Relaxed surfaces of FeVO4 (Cmcm)

Miller indices refer to the conventional cell with roughly a = 5.6 Å, b = 8.2 Å, c = 6.2 Å. A slab's termination, or an adsorbate's site, needn't be the most stable one. Unless it was free, the lattice is the bulk crystal's, which may come from another functional.

A (011) slab (12 Fe, 48 O and 12 V atoms), relaxed in r2SCAN:
72
Lattice="5.5967 0 0 0 10.2908 0 0 0 29.1774" pbc="T T F"
O 2.798 8.024 7.056
O 2.798 2.999 7.356
O 1.393 5.535 7.409
O 4.204 5.535 7.409
V 2.798 4.68 7.861
Fe 0 6.304 8.416
Fe 2.798 1.656 8.604
V 2.798 8.398 8.584
O 2.798 10.14 8.657
O 1.287 7.698 9.307
O 4.309 7.698 9.307
O 2.798 4.643 9.555
O 1.46 2.258 9.844
O 4.137 2.258 9.844
O 0 4.998 9.807
O 0 10.158 9.822
V 0 1.426 10.395
Fe 0 8.41 10.669
Fe 2.798 3.406 10.976
V 0 5.16 11.463
O 0 6.788 11.771
O 0 1.38 12.045
O 1.469 4.405 12.098
O 4.127 4.405 12.098
O 2.798 1.877 12.211
O 1.324 9.176 12.156
O 4.273 9.176 12.156
O 2.798 6.807 12.357
V 2.798 8.411 12.777
Fe 0 10.164 13.316
Fe 2.798 5.173 13.461
V 2.798 1.851 13.869
O 1.324 1.037 14.433
O 4.272 1.037 14.433
O 2.798 3.436 14.379
O 2.798 8.464 14.45
O 1.474 5.962 14.741
O 4.123 5.962 14.741
O 0 8.826 14.724
O 0 3.563 14.795
V 0 5.149 15.305
Fe 0 1.826 15.713
Fe 2.798 7.126 15.858
V 0 8.879 16.396
O 0 0.192 16.817
O 0 5.123 16.963
O 1.474 8.114 17.018
O 4.122 8.114 17.018
O 1.329 2.594 17.076
O 4.268 2.594 17.076
O 2.798 5.619 17.129
O 2.798 0.211 17.403
V 2.798 1.839 17.711
Fe 0 3.593 18.198
Fe 2.798 8.88 18.504
V 2.798 5.573 18.779
O 1.339 4.741 19.33
O 4.258 4.741 19.33
O 2.798 2.002 19.367
O 2.798 7.132 19.352
O 0 2.356 19.619
O 1.511 9.592 19.866
O 4.086 9.592 19.866
O 0 7.15 20.516
Fe 0 5.343 20.57
V 0 8.892 20.59
Fe 2.798 0.695 20.758
V 0 2.319 21.313
O 1.405 1.463 21.764
O 4.191 1.463 21.764
O 0 4 21.818
O 0 9.266 22.118

A (010) slab (8 Fe, 32 O and 8 V atoms), relaxed in r2SCAN:
48
Lattice="5.5967 0 0 0 6.1766 0 0 0 31.022" pbc="T T F"
O 1.377 4.572 7.379
O 4.22 4.572 7.379
V 0 4.573 8.396
Fe 2.798 4.551 8.499
O 2.798 2.876 9.349
O 2.798 0.043 9.373
O 0 3.245 9.456
O 0 5.902 9.451
V 2.798 1.467 10.259
O 1.339 1.474 11.23
O 4.258 1.474 11.23
Fe 0 3.028 11.362
Fe 0 6.09 11.369
O 1.331 4.562 11.575
O 4.266 4.562 11.575
V 2.798 4.563 12.577
O 0 0.141 13.327
O 0 2.809 13.324
O 2.798 3.229 13.562
O 2.798 5.898 13.561
V 0 1.476 14.315
O 1.476 1.477 15.308
O 4.12 1.477 15.308
Fe 2.798 3.021 15.509
Fe 2.798 6.109 15.508
O 1.476 4.565 15.708
O 4.12 4.565 15.708
V 0 4.564 16.701
O 2.798 0.14 17.455
O 2.798 2.81 17.456
O 0 3.229 17.69
O 0 5.897 17.693
V 2.798 1.475 18.44
O 1.331 1.474 19.442
O 4.266 1.474 19.442
Fe 0 3.002 19.648
Fe 0 6.116 19.655
O 1.339 4.563 19.787
O 4.258 4.563 19.787
V 2.798 4.554 20.758
O 0 0.158 21.561
O 0 2.814 21.565
O 2.798 3.13 21.643
O 2.798 5.963 21.669
Fe 2.798 1.462 22.518
V 0 1.485 22.621
O 1.377 1.484 23.638
O 4.22 1.484 23.638

A (112) slab (16 Fe, 64 O and 16 V atoms), relaxed in r2SCAN with the first 48 atoms held:
96
Lattice="9.9535 0 0 3.6596 11.1279 0 0 0 23.8314" pbc="T T F"
O 7.026 6.905 9.849
O 12.002 6.905 9.849
O 5.905 3.812 9.894
O 10.882 3.812 9.894
O 8.052 9.555 10.013
O 13.029 9.555 10.013
O 5.196 1.108 10.198
O 10.173 1.108 10.198
V 4.259 4.367 10.264
V 9.236 4.367 10.264
Fe 1.83 2.136 10.631
Fe 6.807 2.136 10.631
Fe 3.66 7.7 10.631
Fe 8.636 7.7 10.631
V 8.037 11.033 10.999
V 13.014 11.033 10.999
O 3.441 3.163 11.065
O 8.417 3.163 11.065
O 4.244 5.844 11.249
O 9.221 5.844 11.249
O 2.732 0.459 11.369
O 7.708 0.459 11.369
O 5.27 8.494 11.414
O 10.247 8.494 11.414
O 3.879 10.755 12.418
O 8.855 10.755 12.418
O 2.758 7.662 12.462
O 7.735 7.662 12.462
O 1.245 2.277 12.582
O 6.222 2.277 12.582
O 2.049 4.958 12.767
O 7.026 4.958 12.767
V 6.089 8.216 12.832
V 11.066 8.216 12.832
Fe 1.83 0.421 13.2
Fe 6.807 0.421 13.2
Fe 3.66 5.985 13.2
Fe 8.636 5.985 13.2
V 6.207 3.754 13.568
V 11.184 3.754 13.568
O 5.27 7.013 13.634
O 10.247 7.013 13.634
O 6.074 9.694 13.818
O 11.051 9.694 13.818
O 4.561 4.309 13.938
O 9.538 4.309 13.938
O 3.441 1.216 13.982
O 8.417 1.216 13.982
O 3.453 0.173 6.95
O 8.43 0.173 6.949
O 1.6 2.569 6.951
O 6.576 2.569 6.951
O 6.145 5.688 7.53
O 11.122 5.688 7.53
V 2.099 0.99 7.558
V 7.076 0.99 7.559
O 7.009 8.477 7.585
O 11.986 8.477 7.585
O 4.615 10.845 7.759
O 9.592 10.845 7.759
Fe 7.998 9.961 8.03
Fe 12.975 9.961 8.03
Fe 1.757 4.055 8.083
Fe 6.734 4.055 8.083
V 6.194 7.195 8.426
V 11.17 7.195 8.426
O 3.477 4.506 8.776
O 8.454 4.506 8.776
O 4.616 7.62 8.893
O 9.592 7.62 8.893
O 2.654 1.522 9.054
O 7.631 1.522 9.054
O 2.836 6.599 14.778
O 7.813 6.599 14.778
O 0.874 0.501 14.938
O 5.85 0.501 14.938
O 2.012 3.615 15.055
O 6.989 3.615 15.055
V 4.273 0.926 15.405
V 9.249 0.926 15.405
Fe 3.732 4.066 15.748
Fe 8.709 4.066 15.748
Fe 6.128 9.288 15.802
Fe 11.105 9.288 15.802
O 4.534 8.404 16.072
O 9.511 8.404 16.073
O 7.117 10.772 16.246
O 12.094 10.772 16.246
O 4.321 2.433 16.301
O 9.297 2.433 16.301
V 3.39 7.131 16.273
V 8.367 7.131 16.273
O 3.89 5.552 16.881
O 8.867 5.553 16.881
O 7.013 7.948 16.882
O 11.99 7.948 16.882

A (001) slab (16 Fe, 64 O and 16 V atoms), relaxed in r2SCAN:
96
Lattice="8.231 0 0 0 11.1935 0 0 0 26.9132" pbc="T T F"
O 1.451 0.483 6.97
O 5.567 7.913 6.97
O 6.843 2.143 7.076
O 2.726 6.254 7.076
Fe 7.898 0.619 7.456
Fe 3.783 7.777 7.455
O 3.088 9.466 7.655
O 7.204 10.124 7.655
V 6.548 8.616 8.201
V 2.432 10.974 8.2
V 7.01 2.858 8.645
V 2.894 5.539 8.644
O 3.568 4.001 8.688
O 7.686 4.395 8.69
O 3.606 0.897 8.76
O 7.721 7.5 8.762
O 8.079 1.53 9.193
O 3.963 6.867 9.193
O 5.482 8.912 9.475
O 1.367 10.679 9.475
O 5.676 2.765 9.643
O 1.562 5.632 9.645
Fe 3.832 2.425 9.844
Fe 7.948 5.972 9.846
O 2.085 2.665 10.523
O 6.201 5.732 10.524
Fe 8.221 0.15 10.608
Fe 4.105 8.247 10.607
O 2.224 8.441 10.553
O 6.34 11.15 10.553
O 4.313 1.466 11.746
O 0.198 6.931 11.746
V 1.186 2.794 11.935
O 0.209 4.206 11.942
O 4.324 4.192 11.943
V 5.302 5.603 11.935
V 1.172 8.409 11.866
O 4.322 9.715 11.919
O 0.207 9.876 11.92
V 5.288 11.182 11.865
O 0.183 1.325 12.093
O 4.298 7.073 12.093
O 6.244 0.033 13.226
O 2.237 2.826 13.218
Fe 4.187 2.787 13.232
Fe 0.071 5.611 13.232
O 6.353 5.571 13.219
O 2.129 8.365 13.226
Fe 8.16 0.014 13.681
O 6.102 2.768 13.687
O 1.987 5.629 13.687
Fe 4.045 8.383 13.681
O 5.994 8.423 13.695
O 1.878 11.168 13.695
O 3.933 1.476 14.82
O 8.048 6.922 14.82
V 2.929 0.006 14.978
V 7.059 2.812 15.047
O 3.909 4.118 14.994
O 8.024 4.279 14.994
V 2.943 5.585 15.048
V 7.045 8.391 14.978
O 3.907 9.789 14.97
O 8.022 9.802 14.972
O 8.033 1.334 15.167
O 3.918 7.063 15.167
Fe 4.126 2.65 16.306
Fe 0.01 5.747 16.305
O 2.03 0.135 16.39
O 6.007 2.844 16.36
O 1.891 5.553 16.36
O 6.146 8.261 16.39
Fe 0.283 0.375 17.067
Fe 4.399 8.022 17.069
O 6.669 0.035 17.268
O 2.555 8.362 17.27
O 2.749 3.315 17.438
O 6.864 5.082 17.438
O 4.268 1.27 17.72
O 0.152 7.127 17.72
O 0.51 1.903 18.151
O 4.625 6.494 18.153
O 4.663 9.598 18.225
O 0.545 9.992 18.223
V 1.221 8.455 18.269
V 5.337 11.136 18.269
V 1.683 3.019 18.712
V 5.799 5.378 18.713
O 5.143 3.869 19.258
O 1.027 4.527 19.258
Fe 4.448 2.18 19.458
Fe 0.333 6.216 19.458
O 5.505 0.658 19.837
O 1.388 7.74 19.837
O 2.664 2.316 19.943
O 6.78 6.08 19.943
